Relaxed structures: P63/mmc GaS(0001) on P42/nmc ZrO2(101)

2 cells of GaS(0001) on 1 of ZrO2(101), with [11-20] along [010]; the film is strained by +2.0% and +0.5% in the plane and −0.4% along its normal. The learned potential PET-MAD placed the film on the substrate, for up to three pairs of terminations. DFT then relaxed up to 6 Å on each side of the interface, with the rest of the substrate held and the rest of the film rigid, and the same atoms of each slab alone.

The interface (12 Ga, 28 O, 12 S and 14 Zr atoms), relaxed in r2SCAN+rVV10:
66
Lattice="3.5958 0 0 0 6.3232 0 0 0 56" pbc="T T F"
O 1.778 5.756 7.183
O 0.002 2.259 7.399
Zr 1.793 1.315 8.012
Zr 0.019 4.576 8.129
O 1.805 3.701 8.701
O 3.587 0.112 8.96
O 1.793 1.537 10.097
O 0.005 4.298 10.365
Zr 0.002 0.289 11.012
Zr 1.799 3.415 10.957
O 1.799 5.743 11.584
O 3.595 2.171 11.863
O 1.798 3.611 13.047
O 0 0.022 13.341
Zr 0 2.328 13.934
Zr 1.798 5.489 13.934
O 1.798 1.471 14.526
O 0 4.206 14.82
O 1.798 5.655 16.005
O 0 2.067 16.299
Zr 1.798 1.211 16.891
Zr 0 4.372 16.891
O 1.798 3.516 17.483
O 0 6.251 17.778
O 1.798 1.377 18.962
O 0 4.112 19.257
Zr 0 0.094 19.849
Zr 1.798 3.256 19.849
O 1.798 5.561 20.441
O 0 1.973 20.736
O 1.796 3.408 21.924
O 0.002 6.173 22.204
Zr 0.003 2.162 22.824
Zr 1.801 5.298 22.779
O 1.801 1.281 23.427
O 3.593 4.05 23.676
O 1.794 5.465 24.834
O 0.004 1.898 25.096
Zr 1.809 1.02 25.668
Zr 0.004 4.26 25.754
O 1.801 3.314 26.353
O 3.591 6.145 26.581
S 1.809 1.034 28.848
S 0.011 4.162 28.887
Ga 0.012 2.073 29.915
Ga 1.81 5.249 29.886
Ga 0.014 2.074 32.346
Ga 1.811 5.243 32.332
S 1.812 1.015 33.391
S 0.013 4.177 33.391
S 0.006 2.086 36.541
S 1.803 5.248 36.541
Ga 1.804 1.024 37.598
Ga 0.006 4.186 37.598
Ga 1.808 1.023 40.04
Ga 0.01 4.185 40.04
S 0.01 2.085 41.095
S 1.808 5.247 41.095
S 1.811 1.018 44.245
S 0.013 4.18 44.245
Ga 0.014 2.08 45.299
Ga 1.812 5.242 45.299
Ga 0.012 2.082 47.744
Ga 1.81 5.243 47.744
S 1.81 1.02 48.806
S 0.012 4.182 48.806

The strained slab of P63/mmc GaS(0001) alone (12 Ga and 12 S atoms), relaxed in r2SCAN+rVV10:
24
Lattice="3.5958 0 0 0 6.3232 0 0 0 33.6" pbc="T T F"
S 1.817 1.013 6.828
S 0.019 4.175 6.828
Ga 0.019 2.075 7.88
Ga 1.817 5.237 7.88
Ga 0.02 2.076 10.32
Ga 1.818 5.237 10.32
S 1.818 1.013 11.373
S 0.02 4.175 11.373
S 0.012 2.084 14.523
S 1.81 5.246 14.523
Ga 1.81 1.022 15.58
Ga 0.013 4.184 15.58
Ga 1.814 1.022 18.022
Ga 0.016 4.183 18.022
S 0.017 2.083 19.077
S 1.814 5.245 19.077
S 1.817 1.016 22.227
S 0.02 4.178 22.227
Ga 0.021 2.078 23.281
Ga 1.819 5.24 23.281
Ga 0.018 2.08 25.726
Ga 1.816 5.241 25.726
S 1.816 1.018 26.788
S 0.018 4.18 26.788
